Relaxed structures from a DFT study of one Ne atom in amorphous SiO2 of low density

They can include metastable forms, forms that only their symmetry keeps from distorting, and reference structures, such as a clean host or a free molecule. Many lattices were held, and may come from another functional. Learned potentials proposed many of the starting structures, and made any amorphous part.

A cell of the film with one added Ne (1 Ne, 72 O and 36 Si atoms), relaxed in r2SCAN+rVV10:
109
Lattice="12.318 -0.1508 -0.2036 -0.1481 12.188 0.2682 -0.2065 0.2695 12.4608" pbc="T T T"
O 3.633 2.751 0.288
O 5.883 11.704 0.318
Si 11.79 1.929 0.431
O 5.236 9.149 0.434
O 9.291 11.205 0.502
Si 12.049 7.13 0.583
O 1.075 2.354 0.729
O 6.135 2.015 0.818
O 10.884 3.182 0.838
O 3.433 11.032 0.823
Si 5.068 3.235 0.86
Si 10.449 4.709 1.013
O 11.816 5.588 1.022
Si 4.274 7.989 1.041
Si 10.821 11.349 1.046
O 11.314 0.658 1.337
O 5.167 6.963 1.875
O 3.229 8.735 2.049
O 0.004 8.113 2.117
Si 2.852 10.318 2.152
O 11.058 10.256 2.208
O 1.255 10.466 2.162
O 4.938 3.706 2.384
O 9.612 4.845 2.379
O 7.558 6.517 2.848
Si 0.072 9.56 2.787
Si 6.015 6.874 3.238
Si 8.42 5.231 3.369
O 7.372 3.989 3.53
O 3.421 10.99 3.504
Si 5.752 4.069 3.728
O 5.431 5.621 4.108
O 5.919 8.243 4.1
O 0.351 9.254 4.34
O 3.527 1.008 4.663
O 9.084 5.645 4.787
O 5.269 3.059 4.868
Si 3.09 11.611 4.963
O 1.546 11.302 5.414
Si 4.29 2.05 5.64
O 9.957 8.075 5.589
Si 6.342 8.496 5.656
Si 0.964 9.805 5.728
Si 8.966 6.801 5.891
O 7.066 9.931 5.863
O 7.421 7.329 6.007
O 4.03 10.852 6.056
O 2.253 8.96 6.298
O 3.189 2.933 6.446
O 9.587 10.552 6.447
O 7.681 0.139 6.618
O 5.193 1.14 6.615
O 4.971 8.461 6.552
O 12.038 9.589 6.555
Si 10.471 9.198 6.67
Si 3.72 9.465 6.854
Si 8.038 10.774 6.858
O 9.435 6.188 7.329
Si 6.427 0.669 7.515
Si 2.902 3.037 8.031
O 10.18 8.547 8.137
O 3.625 9.706 8.448
O 7.92 10.223 8.382
O 1.888 1.857 8.457
O 6.81 1.928 8.476
O 2.26 4.453 8.52
Si 9.386 7.197 8.599
O 4.326 2.82 8.753
O 5.821 11.619 8.759
O 7.795 7.403 8.868
Si 5.75 2.648 9.473
Si 6.779 10.521 9.491
O 2.179 11.611 9.536
Si 1.604 0.806 9.64
O 0.02 0.455 9.658
Ne 9.316 3.574 9.755
Si 3.065 10.308 9.837
O 6.13 9.099 9.912
O 6.311 4.082 9.978
Si 2.376 5.027 10.041
O 10.014 6.682 9.995
O 1.875 6.552 10.197
Si 6.956 7.743 10.205
O 3.922 5.008 10.42
O 9.633 12.273 10.475
O 5.905 6.619 10.617
O 2.199 9.155 10.572
Si 11.307 0.361 10.669
O 5.448 1.716 10.762
Si 5.437 5.122 10.881
O 4.221 10.828 10.851
O 7.407 11.062 10.868
O 2.059 1.441 11.076
O 1.614 4.042 11.084
O 11.312 1.846 11.329
Si 2.037 7.728 11.304
O 8.059 7.813 11.402
Si 9.45 6.988 11.497
Si 8.458 12.047 11.575
O 7.847 1.238 11.71
Si 2.001 2.771 12.03
Si 6.271 1.27 12.081
O 11.526 11.481 12.137
O 0.726 7.732 12.216
O 9.313 5.558 12.263
O 3.305 7.477 12.301
O 10.486 7.917 12.318
O 5.488 4.718 12.442
Si 4.55 10.894 12.427

A cell of the film with one added Ne (1 Ne, 72 O and 36 Si atoms), relaxed in r2SCAN+rVV10:
109
Lattice="12.318 -0.1508 -0.2036 -0.1481 12.188 0.2682 -0.2065 0.2695 12.4608" pbc="T T T"
O 3.631 2.758 0.298
O 5.886 11.708 0.319
Si 11.788 1.943 0.439
O 5.234 9.154 0.444
O 9.296 11.232 0.502
Si 12.047 7.138 0.597
O 1.072 2.371 0.735
O 6.133 2.017 0.822
O 3.436 11.042 0.838
Si 5.066 3.238 0.869
O 10.88 3.193 0.853
Si 10.444 4.719 1.028
O 11.811 5.598 1.04
Si 10.825 11.364 1.048
Si 4.271 7.996 1.05
O 11.321 0.67 1.345
O 5.16 6.966 1.885
Ne 7.869 9.315 2.049
O 0.004 8.123 2.129
O 3.225 8.742 2.057
Si 2.85 10.325 2.164
O 11.055 10.266 2.207
O 1.254 10.476 2.17
O 4.938 3.702 2.395
O 9.607 4.853 2.395
Si 0.069 9.572 2.794
O 7.548 6.515 2.863
Si 6.005 6.873 3.25
Si 8.414 5.234 3.386
O 7.369 3.989 3.547
O 3.417 10.993 3.518
Si 5.75 4.068 3.74
O 5.423 5.619 4.118
O 5.904 8.241 4.114
O 0.342 9.27 4.349
O 3.523 1.014 4.672
O 9.078 5.651 4.803
O 5.27 3.059 4.882
Si 3.086 11.617 4.976
O 1.541 11.312 5.427
O 9.95 8.082 5.6
Si 4.284 2.056 5.651
Si 6.331 8.5 5.667
Si 0.956 9.816 5.739
Si 8.959 6.808 5.906
O 7.056 9.936 5.864
O 7.414 7.336 6.021
O 4.024 10.858 6.07
O 2.244 8.968 6.308
O 3.183 2.944 6.451
O 9.576 10.559 6.452
O 7.668 0.143 6.623
O 5.181 1.146 6.631
O 4.963 8.467 6.567
O 12.029 9.6 6.565
Si 10.462 9.208 6.679
Si 3.712 9.471 6.867
Si 8.026 10.779 6.86
O 9.429 6.2 7.344
Si 6.42 0.675 7.526
Si 2.903 3.051 8.037
O 10.173 8.56 8.148
O 7.907 10.224 8.383
O 1.895 1.869 8.466
O 6.808 1.936 8.483
O 2.26 4.467 8.527
O 3.616 9.711 8.46
Si 9.38 7.211 8.613
O 4.33 2.842 8.756
O 5.816 11.629 8.775
O 7.791 7.415 8.885
Si 5.749 2.659 9.48
Si 6.776 10.527 9.5
O 2.175 11.62 9.546
Si 1.604 0.819 9.648
O 0.02 0.476 9.662
Si 3.057 10.316 9.849
O 6.124 9.109 9.929
O 6.315 4.089 9.993
Si 2.379 5.039 10.048
O 10.009 6.694 10.009
O 1.874 6.563 10.205
Si 6.954 7.755 10.223
O 3.925 5.02 10.426
O 9.635 12.289 10.473
O 5.908 6.627 10.637
O 2.187 9.165 10.584
Si 11.306 0.378 10.673
O 5.438 1.724 10.765
Si 5.438 5.129 10.894
O 4.213 10.833 10.863
O 7.415 11.068 10.871
O 2.057 1.451 11.086
O 1.617 4.053 11.09
O 11.305 1.863 11.337
Si 2.033 7.737 11.314
O 8.058 7.83 11.419
Si 9.447 7.001 11.513
Si 8.46 12.063 11.573
O 7.841 1.251 11.704
Si 2 2.782 12.038
Si 6.267 1.276 12.081
O 11.529 11.498 12.138
O 0.724 7.733 12.228
O 9.309 5.571 12.279
O 3.303 7.486 12.308
O 10.485 7.928 12.333
Si 4.549 10.9 12.437
O 5.485 4.724 12.455

A cell of the film with one added Ne (1 Ne, 72 O and 36 Si atoms), relaxed in r2SCAN+rVV10:
109
Lattice="12.318 -0.1508 -0.2036 -0.1481 12.188 0.2682 -0.2065 0.2695 12.4608" pbc="T T T"
O 3.634 2.748 0.292
O 5.883 11.703 0.322
Si 11.789 1.926 0.434
O 5.237 9.148 0.437
O 9.292 11.201 0.508
Si 12.048 7.13 0.585
O 1.075 2.349 0.732
O 6.137 2.013 0.824
O 10.887 3.182 0.843
O 3.433 11.03 0.828
Si 5.069 3.233 0.863
Si 10.45 4.708 1.017
O 11.818 5.587 1.022
Si 4.275 7.989 1.044
Si 10.821 11.347 1.053
O 11.312 0.657 1.342
O 5.169 6.961 1.876
O 0.001 8.111 2.121
O 3.232 8.734 2.056
Si 2.852 10.316 2.157
O 11.059 10.255 2.216
O 1.255 10.462 2.164
O 4.938 3.705 2.386
O 9.615 4.843 2.384
O 7.56 6.515 2.848
Si 0.072 9.558 2.792
Si 6.018 6.873 3.238
Si 8.42 5.229 3.372
O 7.372 3.987 3.533
O 3.419 10.991 3.508
Si 5.753 4.068 3.731
O 5.435 5.621 4.109
O 5.921 8.243 4.1
O 0.353 9.251 4.344
O 3.525 1.009 4.665
O 9.083 5.644 4.791
O 5.266 3.061 4.872
Si 3.089 11.612 4.967
O 1.544 11.303 5.417
Si 4.288 2.051 5.644
O 9.956 8.074 5.592
Si 6.34 8.495 5.657
Si 0.963 9.806 5.733
Ne 3.052 6.008 5.945
Si 8.964 6.8 5.895
O 7.064 9.931 5.866
O 7.42 7.329 6.009
O 4.028 10.853 6.059
O 2.25 8.962 6.305
O 3.187 2.931 6.452
O 9.584 10.552 6.45
O 7.678 0.138 6.62
O 5.191 1.14 6.617
O 4.969 8.461 6.552
O 12.035 9.591 6.557
Si 10.469 9.198 6.673
Si 3.72 9.465 6.857
Si 8.035 10.774 6.861
O 9.433 6.19 7.333
Si 6.425 0.669 7.517
Si 2.899 3.034 8.037
O 10.179 8.548 8.141
O 7.918 10.223 8.385
O 1.882 1.857 8.46
O 6.808 1.929 8.477
O 2.259 4.451 8.526
O 3.63 9.705 8.451
Si 9.383 7.2 8.603
O 4.322 2.815 8.761
O 5.82 11.621 8.764
O 7.793 7.407 8.871
Si 5.749 2.647 9.475
Si 6.778 10.522 9.495
O 2.183 11.611 9.536
Si 1.604 0.803 9.643
O 0.022 0.448 9.666
Si 3.067 10.307 9.839
O 6.128 9.1 9.918
O 6.311 4.083 9.977
Si 2.376 5.026 10.047
O 10.01 6.679 9.998
O 1.874 6.551 10.203
Si 6.955 7.745 10.209
O 3.922 5.007 10.424
O 9.635 12.265 10.481
O 5.905 6.619 10.62
O 2.199 9.155 10.572
Si 11.308 0.356 10.676
O 5.453 1.717 10.767
Si 5.438 5.121 10.883
O 4.221 10.828 10.856
O 7.406 11.062 10.872
O 2.061 1.439 11.079
O 1.614 4.04 11.089
O 11.31 1.843 11.332
Si 2.036 7.729 11.307
O 8.057 7.813 11.406
Si 9.447 6.987 11.502
Si 8.459 12.043 11.581
O 7.85 1.235 11.718
Si 2.002 2.768 12.034
Si 6.274 1.269 12.086
O 11.528 11.479 12.146
O 0.725 7.737 12.218
O 9.312 5.557 12.269
O 3.304 7.478 12.305
O 10.484 7.916 12.321
O 5.491 4.714 12.444
Si 4.551 10.894 12.431

A cell of the film with one added Ne (1 Ne, 72 O and 36 Si atoms), relaxed in r2SCAN+rVV10:
109
Lattice="12.318 -0.1508 -0.2036 -0.1481 12.188 0.2682 -0.2065 0.2695 12.4608" pbc="T T T"
O 3.635 2.75 0.293
O 5.891 11.698 0.314
Si 11.793 1.931 0.436
O 5.239 9.145 0.444
O 9.3 11.226 0.493
Si 12.053 7.126 0.592
O 1.077 2.361 0.73
O 6.137 2.008 0.816
O 3.44 11.033 0.831
Si 5.071 3.229 0.865
O 10.885 3.179 0.853
Si 10.45 4.707 1.022
O 11.819 5.584 1.032
Si 4.273 7.987 1.046
Si 10.829 11.352 1.039
O 11.329 0.655 1.34
O 5.158 6.955 1.882
O 0.015 8.11 2.124
O 3.226 8.734 2.052
Ne 7.907 9.361 2.138
O 11.057 10.25 2.195
Si 2.853 10.318 2.157
O 1.256 10.469 2.164
O 4.944 3.691 2.392
O 9.612 4.847 2.387
Si 0.073 9.561 2.787
O 7.549 6.506 2.854
Si 6.007 6.863 3.244
Si 8.418 5.226 3.378
O 7.376 3.98 3.54
O 3.421 10.986 3.511
Si 5.756 4.057 3.736
O 5.428 5.608 4.114
O 5.905 8.23 4.109
O 0.343 9.262 4.342
O 3.527 1.006 4.666
O 9.081 5.646 4.795
O 5.278 3.047 4.877
Si 3.089 11.609 4.969
O 1.544 11.304 5.419
Si 4.289 2.047 5.646
O 9.953 8.075 5.594
Si 6.335 8.491 5.661
Si 0.959 9.808 5.732
Si 8.963 6.801 5.899
O 7.059 9.929 5.854
O 7.418 7.329 6.015
O 4.027 10.85 6.062
O 2.247 8.961 6.301
O 3.188 2.937 6.445
O 9.579 10.552 6.446
O 7.67 0.133 6.619
O 5.182 1.135 6.628
O 4.967 8.46 6.561
O 12.033 9.593 6.558
Si 10.466 9.201 6.673
Si 3.715 9.463 6.86
Si 8.028 10.77 6.853
O 9.434 6.193 7.337
Si 6.421 0.664 7.521
Si 2.907 3.043 8.031
O 10.178 8.553 8.142
O 7.907 10.212 8.375
O 1.899 1.861 8.46
O 6.81 1.923 8.48
O 2.264 4.458 8.521
O 3.619 9.703 8.454
Si 9.386 7.203 8.607
O 4.334 2.834 8.749
O 5.817 11.616 8.768
O 7.796 7.406 8.88
Si 5.751 2.647 9.475
Si 6.778 10.516 9.493
O 2.181 11.613 9.542
Si 1.609 0.811 9.642
O 0.025 0.468 9.655
Si 3.061 10.307 9.843
O 6.129 9.097 9.926
O 6.319 4.076 9.991
Si 2.383 5.03 10.042
O 10.016 6.686 10.002
O 1.881 6.555 10.197
Si 6.959 7.744 10.218
O 3.929 5.009 10.422
O 9.638 12.283 10.465
O 5.914 6.615 10.63
O 2.189 9.157 10.577
Si 11.31 0.369 10.666
O 5.437 1.712 10.76
Si 5.443 5.118 10.889
O 4.219 10.819 10.859
O 7.42 11.061 10.862
O 2.062 1.443 11.081
O 1.62 4.045 11.085
O 11.31 1.852 11.333
Si 2.037 7.728 11.307
O 8.063 7.816 11.414
Si 9.453 6.989 11.507
Si 8.463 12.056 11.564
O 7.842 1.244 11.693
Si 2.004 2.774 12.033
Si 6.269 1.267 12.075
O 11.531 11.486 12.129
O 0.726 7.723 12.219
O 9.317 5.557 12.27
O 3.306 7.48 12.302
O 10.489 7.915 12.331
Si 4.554 10.889 12.433
O 5.49 4.715 12.452

A cell of the film with one added Ne (1 Ne, 72 O and 36 Si atoms), relaxed in r2SCAN+rVV10:
109
Lattice="12.318 -0.1508 -0.2036 -0.1481 12.188 0.2682 -0.2065 0.2695 12.4608" pbc="T T T"
O 3.636 2.756 0.284
O 5.883 11.71 0.309
Si 11.792 1.935 0.429
O 5.239 9.154 0.428
O 9.295 11.214 0.5
Si 12.054 7.134 0.576
O 1.078 2.36 0.724
O 6.139 2.019 0.811
O 10.888 3.188 0.84
O 3.434 11.036 0.815
Si 5.072 3.24 0.854
Si 10.453 4.715 1.008
O 11.82 5.593 1.018
Si 4.277 7.994 1.033
Si 10.824 11.356 1.044
O 11.318 0.664 1.337
O 5.168 6.967 1.868
O 3.23 8.739 2.041
O 0.008 8.119 2.108
Si 2.855 10.322 2.146
O 11.061 10.261 2.205
O 1.258 10.472 2.159
O 4.942 3.71 2.378
O 9.613 4.852 2.372
O 7.558 6.522 2.842
Si 0.075 9.565 2.782
Si 6.016 6.878 3.231
Si 8.422 5.237 3.363
O 7.375 3.995 3.526
O 3.427 10.994 3.496
Si 5.755 4.074 3.723
O 5.432 5.626 4.102
O 5.92 8.248 4.093
O 0.353 9.255 4.334
O 3.531 1.012 4.655
O 9.089 5.652 4.78
O 5.272 3.063 4.863
Si 3.095 11.615 4.955
O 1.551 11.305 5.403
Si 4.293 2.054 5.633
O 9.96 8.082 5.581
Si 6.343 8.501 5.649
Si 0.967 9.81 5.721
Si 8.969 6.808 5.884
O 7.067 9.937 5.855
O 7.424 7.335 5.999
O 4.033 10.856 6.049
O 2.255 8.964 6.291
Ne 11.846 0.627 6.411
O 3.191 2.937 6.438
O 9.588 10.558 6.439
O 4.973 8.465 6.546
O 12.041 9.597 6.548
O 7.683 0.144 6.609
O 5.194 1.144 6.609
Si 10.474 9.206 6.662
Si 3.723 9.47 6.847
Si 8.039 10.78 6.849
O 9.438 6.196 7.321
Si 6.43 0.674 7.508
Si 2.907 3.041 8.024
O 10.184 8.555 8.13
O 3.628 9.711 8.44
O 7.923 10.229 8.374
O 1.898 1.86 8.455
O 6.815 1.934 8.467
O 2.261 4.456 8.512
Si 9.389 7.206 8.591
O 4.334 2.83 8.743
O 5.825 11.626 8.755
O 7.799 7.412 8.86
Si 5.756 2.655 9.464
Si 6.783 10.527 9.485
O 2.18 11.613 9.531
Si 1.609 0.81 9.637
O 0.025 0.462 9.658
Si 3.067 10.311 9.83
O 6.133 9.105 9.907
O 6.32 4.088 9.972
Si 2.382 5.03 10.033
O 10.016 6.684 9.985
O 1.879 6.555 10.19
Si 6.961 7.75 10.198
O 3.929 5.012 10.409
O 9.638 12.276 10.472
O 5.911 6.624 10.611
O 2.201 9.157 10.563
Si 11.311 0.367 10.668
O 5.451 1.724 10.753
O 4.223 10.831 10.844
Si 5.443 5.127 10.873
O 7.413 11.067 10.862
O 2.064 1.444 11.074
O 1.62 4.045 11.077
O 11.311 1.853 11.327
Si 2.042 7.731 11.296
O 8.065 7.819 11.395
Si 9.455 6.992 11.489
Si 8.462 12.052 11.57
O 7.849 1.243 11.704
Si 2.005 2.775 12.026
Si 6.274 1.276 12.073
O 11.531 11.489 12.136
O 0.732 7.733 12.21
O 9.319 5.563 12.256
O 3.311 7.481 12.292
O 10.492 7.92 12.308
O 5.491 4.723 12.435
Si 4.552 10.899 12.42

A cell of the film with one added Ne (1 Ne, 72 O and 36 Si atoms), relaxed in r2SCAN+rVV10:
109
Lattice="12.318 -0.1508 -0.2036 -0.1481 12.188 0.2682 -0.2065 0.2695 12.4608" pbc="T T T"
O 3.629 2.744 0.293
O 5.877 11.699 0.324
Si 11.784 1.924 0.438
O 5.231 9.145 0.44
O 9.287 11.199 0.51
Si 12.044 7.126 0.588
O 1.07 2.347 0.732
O 6.131 2.009 0.826
O 10.882 3.178 0.85
O 3.426 11.027 0.829
Si 5.063 3.229 0.865
Si 10.444 4.705 1.02
O 11.812 5.584 1.029
Si 4.269 7.985 1.046
Si 10.816 11.344 1.055
O 11.308 0.654 1.344
O 5.161 6.958 1.881
O -0.003 8.11 2.122
O 3.223 8.73 2.054
Si 2.847 10.313 2.159
O 11.053 10.253 2.218
O 1.25 10.462 2.171
O 4.932 3.702 2.388
O 9.606 4.842 2.385
Si 0.067 9.555 2.794
O 7.551 6.512 2.854
Si 6.008 6.869 3.244
Si 8.413 5.226 3.375
O 7.365 3.984 3.536
O 3.418 10.984 3.51
Si 5.746 4.063 3.733
O 5.425 5.615 4.114
O 5.913 8.238 4.107
O 0.346 9.244 4.346
O 3.519 1.002 4.67
O 9.078 5.64 4.793
O 5.261 3.052 4.872
Si 3.086 11.603 4.97
Ne 0.491 1.876 5.275
O 1.542 11.292 5.419
Si 4.282 2.045 5.646
O 9.95 8.071 5.594
Si 6.335 8.49 5.663
Si 0.959 9.796 5.735
Si 8.96 6.796 5.897
O 7.06 9.925 5.87
O 7.415 7.323 6.012
O 4.025 10.845 6.062
O 2.247 8.951 6.306
O 3.184 2.931 6.452
O 9.58 10.548 6.453
O 7.673 0.133 6.623
O 5.185 1.135 6.621
O 4.965 8.454 6.559
O 12.032 9.584 6.56
Si 10.465 9.194 6.676
Si 3.715 9.458 6.861
Si 8.031 10.769 6.864
O 9.43 6.185 7.334
Si 6.419 0.663 7.52
Si 2.895 3.032 8.037
O 10.175 8.545 8.143
O 7.914 10.218 8.389
O 1.878 1.853 8.458
O 6.803 1.923 8.48
O 2.256 4.449 8.527
O 3.62 9.7 8.454
Si 9.38 7.195 8.604
O 4.317 2.812 8.763
O 5.815 11.615 8.767
O 7.79 7.402 8.873
Si 5.743 2.642 9.478
Si 6.773 10.516 9.498
O 2.174 11.607 9.539
Si 1.598 0.802 9.643
O 0.015 0.45 9.666
Si 3.059 10.304 9.842
O 6.123 9.095 9.92
O 6.307 4.076 9.981
Si 2.373 5.023 10.048
O 10.006 6.674 9.999
O 1.87 6.548 10.203
Si 6.952 7.74 10.211
O 3.919 5.005 10.424
O 9.629 12.263 10.482
O 5.903 6.614 10.623
O 2.191 9.152 10.577
Si 11.301 0.355 10.677
O 5.445 1.712 10.769
Si 5.434 5.117 10.885
O 4.214 10.824 10.858
O 7.401 11.057 10.875
O 2.055 1.438 11.078
O 1.611 4.039 11.091
O 11.302 1.842 11.335
Si 2.033 7.724 11.309
O 8.055 7.81 11.408
Si 9.445 6.982 11.502
Si 8.454 12.04 11.583
O 7.843 1.231 11.718
Si 1.997 2.765 12.035
Si 6.267 1.265 12.088
O 11.522 11.478 12.146
O 0.723 7.727 12.223
O 9.309 5.553 12.27
O 3.302 7.473 12.305
O 10.482 7.912 12.321
O 5.485 4.711 12.447
Si 4.544 10.89 12.433
